Relaxed structures: P21/m HfSe3(001) on Pmc21 AlGaN2(100) [wurtzite (11-20)]

4 cells of HfSe3(001) on 3 of AlGaN2(100), with [100] along [010]; the film is strained by +2.5% and +1.1% in the plane and −0.8% along its normal. The learned potential PET-MAD placed the film on the substrate, for up to three pairs of terminations. DFT then relaxed up to 6 Å on each side of the interface, with the rest of the substrate held and the rest of the film rigid, and the same atoms of each slab alone.

The interface (36 Al, 36 Ga, 24 Hf, 72 N and 72 Se atoms), relaxed in r2SCAN+rVV10:
240
Lattice="0 5.4351 0 -15.2632 0 0 0 0 60.48" pbc="T T F"
N -14.648 0.947 7.888
N -9.56 0.947 7.888
N -4.472 0.947 7.888
N -12.105 4.485 7.888
N -7.017 4.485 7.888
N -1.93 4.485 7.888
Ga -12.839 0.736 8.068
Ga -7.752 0.736 8.068
Ga -2.664 0.736 8.068
Ga -10.296 4.695 8.067
Ga -5.208 4.695 8.067
Ga -0.12 4.695 8.067
Al -15.259 1.836 9.395
N -12.06 1.845 9.42
Al -10.171 1.836 9.395
N -6.972 1.845 9.42
Al -5.084 1.836 9.395
N -1.884 1.845 9.42
N -14.607 3.588 9.421
Al -12.718 3.597 9.394
N -9.519 3.588 9.421
Al -7.631 3.597 9.394
N -4.431 3.588 9.421
Al -2.543 3.597 9.394
Ga -12.723 0.906 11.021
Ga -7.635 0.906 11.021
Ga -2.547 0.906 11.021
N -14.685 0.953 10.997
N -9.597 0.953 10.997
N -4.509 0.953 10.997
N -12.142 4.481 10.997
Ga -10.18 4.528 11.021
N -7.054 4.481 10.997
Ga -5.092 4.528 11.021
N -1.966 4.481 10.997
Ga -0.004 4.528 11.021
N -12.069 1.85 12.571
Al -10.177 1.818 12.572
N -6.981 1.85 12.571
Al -5.09 1.818 12.572
N -1.894 1.85 12.571
Al -0.002 1.818 12.572
N -14.614 3.585 12.571
Al -12.722 3.617 12.572
N -9.526 3.585 12.571
Al -7.634 3.617 12.572
N -4.438 3.585 12.571
Al -2.546 3.617 12.572
N -14.683 0.944 14.14
Ga -12.722 0.915 14.14
N -9.595 0.944 14.14
Ga -7.634 0.915 14.14
N -4.507 0.944 14.14
Ga -2.546 0.915 14.14
N -12.139 4.491 14.14
Ga -10.178 4.52 14.14
N -7.051 4.491 14.14
Ga -5.09 4.52 14.14
N -1.963 4.491 14.14
Ga -0.002 4.52 14.14
Al -10.176 1.816 15.711
Al -5.088 1.816 15.711
Al 0 1.816 15.711
N -12.064 1.854 15.711
N -6.976 1.854 15.711
N -1.889 1.854 15.711
N -14.608 3.581 15.711
Al -12.72 3.619 15.711
N -9.52 3.581 15.711
Al -7.632 3.619 15.711
N -4.433 3.581 15.711
Al -2.544 3.619 15.711
N -14.683 0.944 17.281
Ga -12.722 0.915 17.281
N -9.595 0.944 17.281
Ga -7.634 0.915 17.281
N -4.507 0.944 17.281
Ga -2.546 0.915 17.281
N -12.139 4.491 17.281
Ga -10.178 4.52 17.281
N -7.051 4.491 17.281
Ga -5.09 4.52 17.281
N -1.963 4.491 17.281
Ga -0.002 4.52 17.281
Al -10.176 1.816 18.852
Al -5.088 1.816 18.852
Al 0 1.816 18.852
N -12.064 1.854 18.852
N -6.976 1.854 18.852
N -1.889 1.854 18.852
N -14.608 3.581 18.852
Al -12.72 3.619 18.852
N -9.52 3.581 18.852
Al -7.632 3.619 18.852
N -4.433 3.581 18.852
Al -2.544 3.619 18.852
N -14.674 0.937 20.412
Ga -12.716 0.916 20.426
N -9.589 0.94 20.418
Ga -7.631 0.916 20.422
N -4.502 0.94 20.421
Ga -2.545 0.915 20.423
N -12.134 4.495 20.421
Ga -10.176 4.52 20.423
N -7.043 4.498 20.412
Ga -5.084 4.519 20.425
N -1.958 4.495 20.418
Ga 0 4.519 20.422
Al -15.259 1.818 21.963
N -12.065 1.846 21.994
Al -10.172 1.821 21.98
N -6.979 1.847 21.988
Al -5.086 1.818 21.985
N -1.889 1.843 21.99
N -14.611 3.589 21.988
Al -12.718 3.617 21.985
N -9.521 3.592 21.99
Al -7.628 3.618 21.963
N -4.434 3.589 21.994
Al -2.541 3.614 21.98
N -14.659 0.933 23.546
N -7.028 4.502 23.545
Ga -12.701 0.912 23.612
N -9.578 0.937 23.562
Ga -7.622 0.904 23.599
N -4.498 0.936 23.573
Ga -2.545 0.902 23.598
Ga -15.253 4.532 23.599
N -12.13 4.499 23.573
Ga -10.177 4.533 23.599
Ga -5.069 4.524 23.612
N -1.947 4.499 23.561
Al -0.097 1.989 24.887
Al -7.729 3.447 24.887
Al -10.241 1.956 24.973
Al -5.167 1.957 24.986
Al -12.798 3.478 24.986
Al -2.61 3.48 24.973
N -1.862 1.843 25.108
N -12.021 1.854 25.127
N -6.952 1.853 25.113
N -14.584 3.582 25.113
N -9.494 3.593 25.108
N -4.389 3.582 25.127
Se -9.17 1.117 27.687
Se -5.094 1.14 27.745
Se -12.725 4.299 27.746
Se -1.537 4.323 27.688
Se -12.956 1.202 28.009
Se -5.323 4.238 28.01
Se -1.371 1.221 28.063
Se -9.002 4.22 28.063
Hf -10.956 0.022 29.488
Hf -7.147 0.087 29.473
Hf -14.779 5.354 29.473
Hf -3.324 5.42 29.488
Se -14.778 2.692 30.438
Se -7.146 2.746 30.438
Se -10.962 2.724 30.453
Se -3.33 2.714 30.453
Se -9.044 0.034 31.426
Se -5.247 0.027 31.42
Se -12.879 5.415 31.42
Se -1.413 5.408 31.426
Hf -12.87 2.719 32.393
Hf -9.054 2.719 32.393
Hf -5.238 2.719 32.393
Hf -1.422 2.719 32.393
Se -14.778 1.552 34.002
Se -10.962 1.552 34.002
Se -7.146 1.552 34.002
Se -3.33 1.552 34.002
Se -14.778 3.909 33.97
Se -10.962 3.909 33.97
Se -7.146 3.909 33.97
Se -3.33 3.909 33.97
Se -12.87 3.006 37.241
Se -9.054 3.006 37.241
Se -5.238 3.006 37.241
Se -1.422 3.006 37.241
Se -12.87 5.364 37.209
Se -9.055 5.364 37.209
Se -5.239 5.364 37.209
Se -1.423 5.364 37.209
Hf -14.778 4.196 38.818
Hf -10.962 4.196 38.818
Hf -7.146 4.196 38.818
Hf -3.33 4.196 38.818
Se -14.778 1.475 39.792
Se -10.962 1.475 39.792
Se -7.146 1.475 39.792
Se -3.33 1.475 39.792
Se -12.87 4.196 40.76
Se -9.054 4.196 40.76
Se -5.238 4.196 40.76
Se -1.423 4.196 40.76
Hf -12.87 1.474 41.734
Hf -9.054 1.474 41.734
Hf -5.238 1.474 41.734
Hf -1.422 1.474 41.734
Se -14.778 0.307 43.343
Se -10.962 0.307 43.343
Se -7.146 0.307 43.343
Se -3.33 0.307 43.343
Se -14.778 2.665 43.311
Se -10.962 2.665 43.311
Se -7.146 2.665 43.311
Se -3.33 2.665 43.311
Se -12.87 1.762 46.582
Se -9.054 1.762 46.582
Se -5.238 1.762 46.582
Se -1.422 1.762 46.582
Se -12.87 4.119 46.55
Se -9.055 4.119 46.55
Se -5.239 4.119 46.55
Se -1.423 4.119 46.55
Hf -14.778 2.951 48.16
Hf -10.962 2.951 48.16
Hf -7.146 2.951 48.16
Hf -3.33 2.951 48.16
Se -14.779 0.233 49.136
Se -10.963 0.233 49.136
Se -7.148 0.233 49.136
Se -3.332 0.233 49.136
Se -12.871 2.956 50.101
Se -9.055 2.956 50.101
Se -5.239 2.956 50.101
Se -1.423 2.956 50.101
Hf -12.872 0.237 51.082
Hf -9.057 0.237 51.082
Hf -5.241 0.237 51.082
Hf -1.425 0.237 51.082
Se -14.784 1.419 52.66
Se -10.968 1.419 52.66
Se -7.152 1.419 52.66
Se -3.337 1.419 52.66
Se -14.774 4.502 52.68
Se -10.958 4.502 52.68
Se -7.142 4.502 52.68
Se -3.327 4.502 52.68

The strained slab of P21/m HfSe3(001) alone (24 Hf and 72 Se atoms), relaxed in r2SCAN+rVV10:
96
Lattice="0 5.4351 0 -15.2632 0 0 0 0 38.4" pbc="T T F"
Se -12.87 1.184 6.817
Se -9.056 1.181 6.813
Se -5.238 1.181 6.811
Se -1.421 1.181 6.813
Se -12.859 4.26 6.804
Se -9.042 4.258 6.808
Se -5.228 4.257 6.81
Se -1.414 4.257 6.808
Hf -14.773 0 8.402
Hf -10.957 0 8.402
Hf -7.141 0.001 8.402
Hf -3.325 0.001 8.402
Se -14.773 2.716 9.377
Se -10.957 2.716 9.377
Se -7.141 2.717 9.377
Se -3.325 2.717 9.377
Se -12.865 0 10.344
Se -9.049 0.001 10.344
Se -5.233 0.001 10.344
Se -1.417 0.001 10.344
Hf -12.864 2.716 11.319
Hf -9.049 2.716 11.319
Hf -5.233 2.716 11.319
Hf -1.417 2.716 11.319
Se -14.773 1.548 12.928
Se -10.957 1.548 12.928
Se -7.141 1.548 12.928
Se -3.325 1.548 12.928
Se -14.772 3.906 12.896
Se -10.957 3.906 12.896
Se -7.141 3.906 12.896
Se -3.325 3.906 12.896
Se -12.865 5.361 16.135
Se -9.049 5.361 16.135
Se -5.233 5.361 16.135
Se -1.418 5.361 16.135
Se -12.864 3.003 16.167
Se -9.048 3.003 16.167
Se -5.232 3.003 16.167
Se -1.417 3.003 16.167
Hf -14.772 4.192 17.744
Hf -10.957 4.192 17.744
Hf -7.141 4.192 17.744
Hf -3.325 4.192 17.744
Se -14.772 1.472 18.718
Se -10.957 1.472 18.718
Se -7.141 1.472 18.718
Se -3.325 1.472 18.718
Se -12.864 4.193 19.686
Se -9.049 4.193 19.686
Se -5.233 4.193 19.686
Se -1.417 4.193 19.686
Hf -12.864 1.471 20.66
Hf -9.049 1.471 20.66
Hf -5.233 1.471 20.66
Hf -1.417 1.471 20.66
Se -14.772 2.662 22.237
Se -10.957 2.662 22.237
Se -7.141 2.662 22.237
Se -3.325 2.662 22.237
Se -14.773 0.304 22.269
Se -10.957 0.304 22.269
Se -7.141 0.304 22.269
Se -3.325 0.304 22.269
Se -12.864 1.758 25.508
Se -9.048 1.758 25.508
Se -5.232 1.758 25.508
Se -1.417 1.758 25.508
Se -12.865 4.116 25.476
Se -9.049 4.116 25.476
Se -5.233 4.116 25.476
Se -1.418 4.116 25.476
Hf -14.772 2.948 27.085
Hf -10.957 2.948 27.085
Hf -7.141 2.948 27.085
Hf -3.325 2.948 27.085
Se -14.774 0.23 28.062
Se -10.958 0.23 28.062
Se -7.142 0.23 28.062
Se -3.326 0.23 28.062
Se -12.865 2.953 29.026
Se -9.05 2.953 29.026
Se -5.234 2.953 29.026
Se -1.418 2.953 29.026
Hf -12.867 0.234 30.008
Hf -9.051 0.234 30.008
Hf -5.235 0.234 30.008
Hf -1.419 0.234 30.008
Se -14.778 1.416 31.586
Se -10.963 1.416 31.586
Se -7.147 1.416 31.586
Se -3.331 1.416 31.586
Se -14.769 4.498 31.606
Se -10.953 4.498 31.606
Se -7.137 4.498 31.606
Se -3.321 4.498 31.606

The interface (36 Al, 36 Ga, 24 Hf, 72 N and 72 Se atoms), relaxed in r2SCAN+rVV10:
240
Lattice="0 5.4351 0 -15.2632 0 0 0 0 60.48" pbc="T T F"
N -12.029 1.844 7.828
N -6.941 1.844 7.828
N -1.853 1.844 7.828
N -14.574 3.591 7.828
N -9.486 3.591 7.828
N -4.398 3.591 7.828
Al -10.269 1.993 8.04
Al -5.181 1.993 8.04
Al -0.094 1.993 8.04
Al -12.814 3.441 8.043
Al -7.726 3.441 8.043
Al -2.639 3.441 8.043
Ga -12.71 0.9 9.344
Ga -7.622 0.9 9.344
Ga -2.534 0.9 9.344
Ga -15.253 4.534 9.346
Ga -10.166 4.534 9.346
Ga -5.078 4.534 9.346
N -14.666 0.937 9.396
N -9.578 0.937 9.396
N -4.49 0.937 9.396
N -12.123 4.497 9.398
N -7.035 4.497 9.398
N -1.947 4.497 9.398
Al -15.261 1.819 10.986
N -12.069 1.841 10.962
Al -10.173 1.819 10.986
N -6.981 1.841 10.962
Al -5.085 1.819 10.986
N -1.893 1.841 10.962
N -14.613 3.593 10.962
Al -12.718 3.615 10.988
N -9.526 3.593 10.962
Al -7.63 3.615 10.988
N -4.438 3.593 10.962
Al -2.542 3.615 10.988
N -14.675 0.94 12.54
Ga -12.716 0.913 12.536
N -9.587 0.94 12.54
Ga -7.629 0.913 12.536
N -4.5 0.94 12.54
Ga -2.541 0.913 12.536
Ga -15.26 4.521 12.536
N -12.131 4.494 12.54
Ga -10.172 4.521 12.536
N -7.043 4.494 12.54
Ga -5.084 4.521 12.536
N -1.956 4.494 12.54
Al -10.176 1.816 14.105
Al -5.088 1.816 14.105
Al 0 1.816 14.105
N -12.064 1.854 14.105
N -6.976 1.854 14.105
N -1.889 1.854 14.105
N -14.608 3.581 14.105
Al -12.72 3.619 14.105
N -9.52 3.581 14.105
Al -7.632 3.619 14.105
N -4.433 3.581 14.105
Al -2.544 3.619 14.105
N -14.683 0.944 15.675
Ga -12.722 0.915 15.675
N -9.595 0.944 15.675
Ga -7.634 0.915 15.675
N -4.507 0.944 15.675
Ga -2.546 0.915 15.675
N -12.139 4.491 15.675
Ga -10.178 4.52 15.675
N -7.051 4.491 15.675
Ga -5.09 4.52 15.675
N -1.963 4.491 15.675
Ga -0.002 4.52 15.675
Al -10.176 1.816 17.246
Al -5.088 1.816 17.246
Al 0 1.816 17.246
N -12.064 1.854 17.246
N -6.976 1.854 17.246
N -1.889 1.854 17.246
N -14.608 3.581 17.246
Al -12.72 3.619 17.246
N -9.52 3.581 17.246
Al -7.632 3.619 17.246
N -4.433 3.581 17.246
Al -2.544 3.619 17.246
N -14.683 0.944 18.817
Ga -12.722 0.915 18.817
N -9.595 0.944 18.817
Ga -7.634 0.915 18.817
N -4.507 0.944 18.817
Ga -2.546 0.915 18.817
N -12.139 4.491 18.817
Ga -10.178 4.52 18.817
N -7.051 4.491 18.817
Ga -5.09 4.52 18.817
N -1.963 4.491 18.817
Ga -0.002 4.52 18.817
N -12.068 1.849 20.39
Al -10.177 1.818 20.387
Al -5.086 1.817 20.39
N -1.892 1.85 20.388
Al -0.001 1.816 20.387
N -6.977 1.852 20.384
N -14.609 3.583 20.384
Al -12.718 3.618 20.39
N -9.523 3.585 20.388
Al -7.632 3.618 20.387
N -4.436 3.586 20.39
Al -2.546 3.617 20.387
Ga -7.635 0.909 21.938
Ga -0.004 4.526 21.938
N -14.682 0.948 21.95
Ga -12.724 0.908 21.954
N -4.505 0.949 21.954
Ga -2.547 0.907 21.951
N -9.594 0.95 21.95
N -12.137 4.486 21.954
Ga -10.179 4.527 21.951
N -7.051 4.487 21.95
Ga -5.092 4.527 21.954
N -1.962 4.485 21.95
N -12.058 1.855 23.545
N -6.958 1.858 23.527
N -1.877 1.857 23.537
N -14.59 3.577 23.527
N -9.508 3.577 23.537
N -4.426 3.58 23.545
Al -15.254 1.827 23.555
Al -10.175 1.827 23.553
Al -5.072 1.823 23.563
Al -12.704 3.612 23.563
Al -7.623 3.608 23.555
Al -2.543 3.607 23.553
Ga -7.738 0.755 24.876
Ga -2.624 0.786 24.948
Ga -10.256 4.649 24.948
Ga -0.106 4.679 24.876
Ga -12.809 0.779 24.956
N -14.645 0.928 25.05
N -9.557 0.932 25.043
N -7.014 4.507 25.05
N -1.925 4.502 25.043
Ga -5.178 4.655 24.955
N -4.454 0.929 25.059
N -12.085 4.505 25.059
Se -1.562 1.598 27.731
Se -9.194 3.832 27.731
Se -12.795 1.578 27.79
Se -5.165 3.851 27.79
Se -5.37 1.508 28.015
Se -13.003 3.921 28.014
Se -9.065 1.493 28.073
Se -1.434 3.936 28.073
Hf -14.831 2.648 29.496
Hf -11.009 2.738 29.507
Hf -3.377 2.693 29.507
Hf -7.199 2.782 29.496
Se -11.014 0.003 30.475
Se -7.198 0.016 30.463
Se -14.83 5.411 30.463
Se -3.382 5.424 30.475
Se -12.929 2.698 31.442
Se -9.099 2.742 31.447
Se -5.297 2.733 31.442
Se -1.467 2.689 31.447
Hf -12.922 5.431 32.415
Hf -9.106 5.431 32.415
Hf -5.29 5.431 32.415
Hf -1.474 5.431 32.415
Se -14.83 1.186 33.992
Se -11.014 1.186 33.992
Se -7.198 1.186 33.992
Se -3.382 1.186 33.992
Se -14.83 4.264 34.024
Se -11.014 4.264 34.024
Se -7.198 4.264 34.024
Se -3.382 4.264 34.024
Se -12.922 2.641 37.231
Se -9.107 2.641 37.231
Se -5.291 2.641 37.231
Se -1.475 2.641 37.231
Se -12.922 0.283 37.263
Se -9.106 0.283 37.263
Se -5.29 0.283 37.263
Se -1.474 0.283 37.263
Hf -14.83 1.473 38.84
Hf -11.014 1.473 38.84
Hf -7.198 1.473 38.84
Hf -3.382 1.473 38.84
Se -14.83 4.187 39.814
Se -11.014 4.187 39.814
Se -7.198 4.187 39.814
Se -3.382 4.187 39.814
Se -12.922 1.473 40.782
Se -9.106 1.473 40.782
Se -5.29 1.473 40.782
Se -1.474 1.473 40.782
Hf -12.922 4.187 41.756
Hf -9.106 4.187 41.756
Hf -5.29 4.187 41.756
Hf -1.474 4.187 41.756
Se -14.83 5.377 43.333
Se -11.014 5.377 43.333
Se -7.198 5.377 43.333
Se -3.382 5.377 43.333
Se -14.83 3.019 43.365
Se -11.014 3.019 43.365
Se -7.198 3.019 43.365
Se -3.382 3.019 43.365
Se -12.922 1.396 46.572
Se -9.107 1.396 46.572
Se -5.291 1.396 46.572
Se -1.475 1.396 46.572
Se -12.922 4.474 46.605
Se -9.106 4.474 46.605
Se -5.29 4.474 46.605
Se -1.474 4.474 46.605
Hf -14.83 0.228 48.182
Hf -11.014 0.228 48.182
Hf -7.198 0.228 48.182
Hf -3.382 0.228 48.182
Se -14.831 2.945 49.158
Se -11.015 2.945 49.158
Se -7.2 2.945 49.158
Se -3.384 2.945 49.158
Se -12.923 0.233 50.123
Se -9.107 0.233 50.123
Se -5.291 0.233 50.123
Se -1.475 0.233 50.123
Hf -12.924 2.949 51.104
Hf -9.109 2.949 51.104
Hf -5.293 2.949 51.104
Hf -1.477 2.949 51.104
Se -14.826 1.779 52.702
Se -11.01 1.779 52.702
Se -7.194 1.779 52.702
Se -3.379 1.779 52.702
Se -14.836 4.131 52.682
Se -11.02 4.131 52.682
Se -7.204 4.131 52.682
Se -3.388 4.131 52.682
